Relaxed crystal structures

Sr2Ni15Cu2 (R-3m), relaxed in r2SCAN:
{"group": "R-3m", "cell": {"a": 8.41, "c": 12.016}, "sites": [["Sr", "6c", 0, 0, 0.3455], ["Ni", "9d", 0.5, 0, 0.5], ["Ni", "18f", 0.2857, 0, 0], ["Ni", "18h", 0.1629, 0.8371, 0.1783], ["Cu", "6c", 0, 0, 0.0981]]}

SrNi4B4 (P42/n), relaxed in r2SCAN:
{"group": "P4_2/n", "origin": 2, "cell": {"a": 7.261, "c": 3.695}, "sites": [["Sr", "2a", 0.25, 0.25, 0.25], ["Ni", "8g", 0.6466, 0.1093, 0.1562], ["B", "8g", 0.5446, 0.0806, 0.6551]]}

SrNi4ZnP3 (Cmcm), relaxed in r2SCAN:
{"group": "Cmcm", "cell": {"a": 3.761, "b": 11.928, "c": 11.314}, "sites": [["Sr", "4c", 0, 0.1726, 0.25], ["Zn", "4a", 0, 0, 0], ["Ni", "8f", 0, 0.4539, 0.1427], ["Ni", "8f", 0, 0.8118, 0.0674], ["P", "8f", 0, 0.6302, 0.0375], ["P", "4c", 0, 0.8937, 0.25]]}

SrNi4BeSi3 (Cmcm), relaxed in r2SCAN:
{"group": "Cmcm", "cell": {"a": 3.717, "b": 11.569, "c": 11.573}, "sites": [["Sr", "4c", 0, 0.1712, 0.25], ["Be", "4a", 0, 0, 0], ["Ni", "8f", 0, 0.4518, 0.1438], ["Ni", "8f", 0, 0.8138, 0.0595], ["Si", "8f", 0, 0.6195, 0.0375], ["Si", "4c", 0, 0.8962, 0.25]]}

SrNi4CuSi3 (Cmcm), relaxed in r2SCAN:
{"group": "Cmcm", "cell": {"a": 3.742, "b": 11.844, "c": 11.573}, "sites": [["Sr", "4c", 0, 0.1688, 0.25], ["Cu", "4a", 0, 0, 0], ["Ni", "8f", 0, 0.4498, 0.144], ["Ni", "8f", 0, 0.8065, 0.063], ["Si", "8f", 0, 0.6207, 0.0364], ["Si", "4c", 0, 0.8949, 0.25]]}

SrNi3B3 (C2/m), relaxed in r2SCAN:
{"group": "C2/m", "cell": {"a": 4.77, "b": 6.112, "c": 12.977, "beta": 105.93}, "sites": [["Sr", "4i", 0.872, 0, 0.2091], ["Ni", "4g", 0, 0.2967, 0], ["Ni", "8j", 0.271, 0.2978, 0.4087], ["B", "4i", 0.1892, 0, 0.0175], ["B", "4i", 0.4316, 0, 0.3864], ["B", "4i", 0.1241, 0, 0.4435]]}

SrNi3B3 (P-1), relaxed in r2SCAN:
{"group": "P-1", "cell": {"a": 3.902, "b": 3.894, "c": 12.567, "alpha": 92.15, "beta": 98.97, "gamma": 104.65}, "sites": [["Sr", "2i", 0.8327, 0.7643, 0.2112], ["Ni", "2i", 0.7035, 0.2959, -0.0004], ["Ni", "2i", 0.9351, 0.3515, 0.407], ["Ni", "2i", 0.5386, 0.7565, 0.4241], ["B", "2i", 0.186, 0.1808, 0.0172], ["B", "2i", 0.4018, 0.2256, 0.3876], ["B", "2i", 0.0835, 0.8993, 0.4418]]}

Sr3Ni8B8 (P-1), relaxed in r2SCAN:
{"group": "P-1", "cell": {"a": 3.895, "b": 3.889, "c": 17.548, "alpha": 87.73, "beta": 92.46, "gamma": 104.65}, "sites": [["Sr", "1a", 0, 0, 0], ["Sr", "2i", 0.4646, 0.3685, 0.2958], ["Ni", "2i", 0.4344, 0.9779, 0.1469], ["Ni", "2i", 0.0267, 0.386, 0.1472], ["Ni", "2i", 0.4777, 0.8853, 0.4343], ["Ni", "2i", 0.0734, 0.2842, 0.4463], ["B", "2i", 0.9085, 0.8559, 0.1602], ["B", "2i", 0.5529, 0.5081, 0.134], ["B", "2i", 0.9532, 0.7664, 0.4205], ["B", "2i", 0.6102, 0.4205, 0.4589]]}

Sr3Ni8B8 (C2/m), relaxed in r2SCAN:
{"group": "C2/m", "cell": {"a": 4.761, "b": 6.118, "c": 17.699, "beta": 95.29}, "sites": [["Sr", "2a", 0, 0, 0], ["Sr", "4i", 0.5185, 0, 0.294], ["Ni", "8j", 0.7552, 0.2963, 0.1463], ["Ni", "8j", 0.8178, 0.2976, 0.4354], ["B", "4i", 0.9353, 0, 0.1593], ["B", "4i", 0.5751, 0, 0.1329], ["B", "4i", 0.9899, 0, 0.4195], ["B", "4i", 0.6532, 0, 0.46]]}

Sr3Ni8B8 (C2/m), relaxed in r2SCAN:
{"group": "C2/m", "cell": {"a": 9.456, "b": 12.167, "c": 5.68, "beta": 113.96}, "sites": [["Sr", "2b", 0, 0.5, 0], ["Sr", "4e", 0.25, 0.25, 0], ["Ni", "8j", 0.2506, 0.1483, 0.5006], ["Ni", "4h", 0, 0.1019, 0.5], ["Ni", "4h", 0, 0.3984, 0.5], ["B", "4i", 0.1595, 0, 0.4986], ["B", "4i", 0.6723, 0, 0.5486], ["B", "8j", 0.9207, 0.2498, 0.5388]]}
